Relaxed structures: C2/m Sr2Ru3O10(110) on P63/mmc MoTe2(0001)

2 cells of Sr2Ru3O10(110) on 7 of MoTe2(0001), with [1-10] along [1-100]; the film is strained by +0.0% and −3.2% in the plane and +2.0% along its normal. The learned potential PET-MAD placed the film on the substrate, for up to three pairs of terminations. DFT then relaxed up to 6 Å on each side of the interface, with the rest of the substrate held and the rest of the film rigid, and the same atoms of each slab alone.

The interface (28 Mo, 60 O, 18 Ru, 12 Sr and 56 Te atoms), relaxed in r2SCAN+rVV10:
174
Lattice="0 6.1415 0 -12.4104 -3.0708 0 0 0 56" pbc="T T F"
Te -10.642 -2.047 6.971
Te -8.87 1.024 6.971
Te -5.324 1.024 6.971
Te -1.778 1.024 6.971
Te -7.097 4.094 6.971
Te -3.551 4.094 6.971
Te -0.005 4.094 6.971
Mo -8.872 -1.023 8.76
Mo -5.326 -1.023 8.76
Mo -10.644 2.048 8.76
Mo -7.099 2.048 8.76
Mo -3.553 2.048 8.76
Mo -0.007 2.048 8.76
Mo -1.78 5.119 8.76
Te -10.643 -2.047 10.554
Te -8.87 1.023 10.554
Te -5.325 1.024 10.554
Te -1.779 1.024 10.554
Te -7.098 4.094 10.554
Te -3.552 4.094 10.554
Te -0.006 4.094 10.554
Te -8.865 -1.024 14.032
Te -5.319 -1.024 14.032
Te -10.637 2.047 14.032
Te -7.092 2.047 14.032
Te -3.546 2.047 14.032
Te 0 2.047 14.032
Te -1.773 5.118 14.032
Mo -10.637 -2.047 15.827
Mo -8.865 1.024 15.827
Mo -5.319 1.024 15.827
Mo -1.773 1.024 15.827
Mo -7.092 4.094 15.827
Mo -3.546 4.094 15.827
Mo 0 4.094 15.827
Te -8.865 -1.024 17.622
Te -5.319 -1.024 17.622
Te -10.637 2.047 17.622
Te -7.092 2.047 17.622
Te -3.546 2.047 17.622
Te 0 2.047 17.622
Te -1.773 5.118 17.622
Te -10.637 -2.047 21.151
Te -8.865 1.024 21.151
Te -5.319 1.024 21.151
Te -1.773 1.024 21.151
Te -7.092 4.094 21.151
Te -3.546 4.094 21.151
Te 0 4.094 21.151
Mo -8.865 -1.024 22.947
Mo -5.319 -1.024 22.947
Mo -10.637 2.047 22.947
Mo -7.092 2.047 22.947
Mo -3.546 2.047 22.947
Mo 0 2.047 22.947
Mo -1.773 5.118 22.947
Te -10.637 -2.047 24.742
Te -8.865 1.024 24.742
Te -5.319 1.024 24.742
Te -1.773 1.024 24.742
Te -7.092 4.094 24.742
Te -3.546 4.094 24.742
Te 0 4.094 24.742
Te -12.386 -1.065 28.207
Te -10.621 2.023 28.247
Te -1.78 5.068 28.234
Te -5.308 -1.06 28.251
Te -8.843 -1.028 28.268
Te -7.081 2.031 28.282
Te -3.541 2.013 28.255
Mo -10.633 -2.062 30.035
Mo -1.734 0.985 30.011
Mo 0.001 4.039 30.008
Mo -8.868 1.016 30.072
Mo -5.299 0.965 30.052
Mo -7.069 4.097 30.063
Mo -3.547 4.06 30.061
Te -12.401 -1.059 31.829
Te -10.685 2.035 31.817
Te -7.059 2.034 31.826
Te -3.504 1.974 31.807
Te -1.743 5.085 31.809
Te -5.295 -1.058 31.886
Te -8.873 -1.03 31.858
O -9.184 1.951 34.134
O -3.152 3.715 34.399
O -10.985 0.137 34.92
O -7.165 0.753 34.873
O -1.021 2.454 34.875
O -4.818 1.687 34.993
Ru -9.124 0.511 35.108
Ru -2.969 2.174 35.175
O -11.505 -2.634 35.277
O -2.59 0.337 35.342
Sr -7.059 3.174 35.297
O -8.78 -1.315 35.385
O -5.277 -1.199 35.426
Sr -0.882 4.825 35.355
Ru -11.977 -1.089 35.981
Ru -5.743 0.393 36.031
O -9.094 1.137 36.886
O -2.866 2.695 36.979
O -12.364 0.352 37.187
O -0.653 0.827 37.202
O -6.201 1.863 37.2
O -10.553 -1.346 37.331
O -6.871 -0.706 37.261
Ru -8.778 -0.76 37.38
O -4.326 0.224 37.369
Ru -2.555 0.8 37.394
Sr -10.902 2.375 37.99
Sr -4.733 3.917 37.986
O -2.244 5.149 38.149
O -8.467 3.598 38.155
O -8.753 -0.367 39.21
O -2.516 1.172 39.222
Sr -6.304 0.779 39.509
Sr -0.099 2.315 39.509
O -6.583 4.414 39.872
O -0.377 5.95 39.872
O -10.36 -2.43 39.989
O -4.155 -0.895 39.989
Ru -8.454 4.015 40.024
Ru -2.248 5.55 40.024
O -10.943 1.114 40.33
O -4.737 2.649 40.33
O -8.066 2.176 40.53
O -1.861 3.712 40.53
Ru -11.427 2.669 41.184
Ru -5.221 4.204 41.184
O -8.579 -1.453 41.844
O -2.373 0.082 41.844
O -11.927 -1.92 42.038
O -5.722 -0.385 42.038
Ru -8.191 2.855 42.34
Ru -1.986 4.391 42.34
O -6.282 3.161 42.39
O -0.077 4.697 42.39
O -10.067 2.454 42.489
O -3.861 3.989 42.489
Sr -10.348 -0.054 42.857
Sr -4.143 1.482 42.857
O -7.925 1.115 43.186
O -1.72 2.65 43.186
O -8.201 3.304 44.23
O -1.995 4.84 44.23
Sr -12.068 3.003 44.369
Sr -5.862 4.538 44.369
O -12.291 0.512 45.026
Ru -7.854 1.555 44.994
O -6.085 2.047 45.026
Ru -1.649 3.09 44.994
O -10.488 -1.131 45.197
O -4.283 0.405 45.197
O -9.721 1.423 45.217
O -3.515 2.959 45.217
O -7.485 -0.309 45.695
O -1.279 1.226 45.695
Ru -10.835 0.285 46.388
Ru -4.63 1.821 46.388
O -11.455 1.849 46.959
O -5.25 3.384 46.959
Sr -9.626 3.578 47.004
Sr -3.421 5.113 47.004
O -7.838 1.976 47.071
O -1.633 3.512 47.071
O -11.786 -0.955 47.482
O -9.422 -0.148 47.532
Ru -7.455 0.197 47.515
O -5.58 0.58 47.482
O -3.217 1.387 47.532
Ru -1.249 1.733 47.515
O -7.388 -0.715 48.926
O -1.183 0.82 48.926

The strained slab of C2/m Sr2Ru3O10(110) alone (60 O, 18 Ru and 12 Sr atoms), relaxed in r2SCAN+rVV10:
90
Lattice="0 6.1415 0 -12.4104 -3.0708 0 0 0 28.8" pbc="T T F"
O -9.222 1.623 6.961
O -3.016 3.157 6.96
O -10.922 -0.028 8.138
O -7.133 0.726 8.055
O -4.716 1.507 8.138
O -0.927 2.261 8.055
Ru -9.078 0.458 8.183
Ru -2.873 1.993 8.183
O -8.722 -1.359 8.515
O -2.517 0.176 8.514
Sr -6.986 3.137 8.525
Sr -0.78 4.672 8.524
O -11.415 3.31 8.605
O -5.21 4.845 8.605
Ru -11.903 -1.225 9.188
Ru -5.697 0.31 9.188
O -9.055 1.021 9.984
O -2.85 2.556 9.983
O -6.817 -0.812 10.429
O -12.33 0.226 10.378
O -0.612 0.724 10.429
O -6.125 1.761 10.378
O -10.487 -1.427 10.539
O -4.281 0.108 10.538
Ru -8.714 -0.863 10.571
Ru -2.509 0.672 10.571
Sr -10.814 2.269 11.192
Sr -4.609 3.804 11.192
O -8.409 3.503 11.363
O -2.204 5.039 11.363
O -8.687 -0.465 12.394
O -2.482 1.07 12.394
Sr -6.257 0.689 12.716
Sr -0.052 2.224 12.716
O -6.536 4.324 13.079
O -0.33 5.859 13.079
O -10.313 -2.521 13.196
O -4.108 -0.985 13.196
Ru -8.407 3.924 13.231
Ru -2.201 5.46 13.231
O -10.896 1.023 13.537
O -4.69 2.558 13.537
O -8.019 2.086 13.736
O -1.814 3.621 13.736
Ru -11.38 2.578 14.391
Ru -5.175 4.114 14.391
O -8.532 -1.544 15.051
O -2.326 -0.008 15.051
O -11.88 -2.011 15.245
O -5.675 -0.475 15.245
Ru -8.144 2.765 15.547
Ru -1.939 4.3 15.547
O -6.235 3.071 15.597
O -0.03 4.606 15.597
O -10.02 2.363 15.696
O -3.814 3.899 15.696
Sr -10.301 -0.145 16.063
Sr -4.096 1.391 16.063
O -7.878 1.024 16.392
O -1.673 2.56 16.392
O -8.154 3.214 17.436
O -1.948 4.749 17.436
Sr -12.021 2.913 17.576
Sr -5.815 4.448 17.576
O -12.244 0.421 18.233
Ru -7.807 1.464 18.2
O -6.038 1.956 18.233
Ru -1.602 3 18.2
O -10.441 -1.221 18.403
O -4.236 0.314 18.403
O -9.674 1.333 18.424
O -3.468 2.868 18.424
O -7.438 -0.4 18.901
O -1.232 1.136 18.901
Ru -10.788 0.195 19.595
Ru -4.583 1.73 19.595
O -11.408 1.758 20.166
O -5.203 3.294 20.166
Sr -9.579 3.487 20.211
Sr -3.374 5.023 20.211
O -7.791 1.886 20.278
O -1.586 3.421 20.278
O -11.739 -1.046 20.688
O -9.375 -0.239 20.739
Ru -7.408 0.107 20.722
O -5.533 0.49 20.688
O -3.17 1.296 20.739
Ru -1.202 1.642 20.722
O -7.341 -0.806 22.133
O -1.136 0.73 22.133
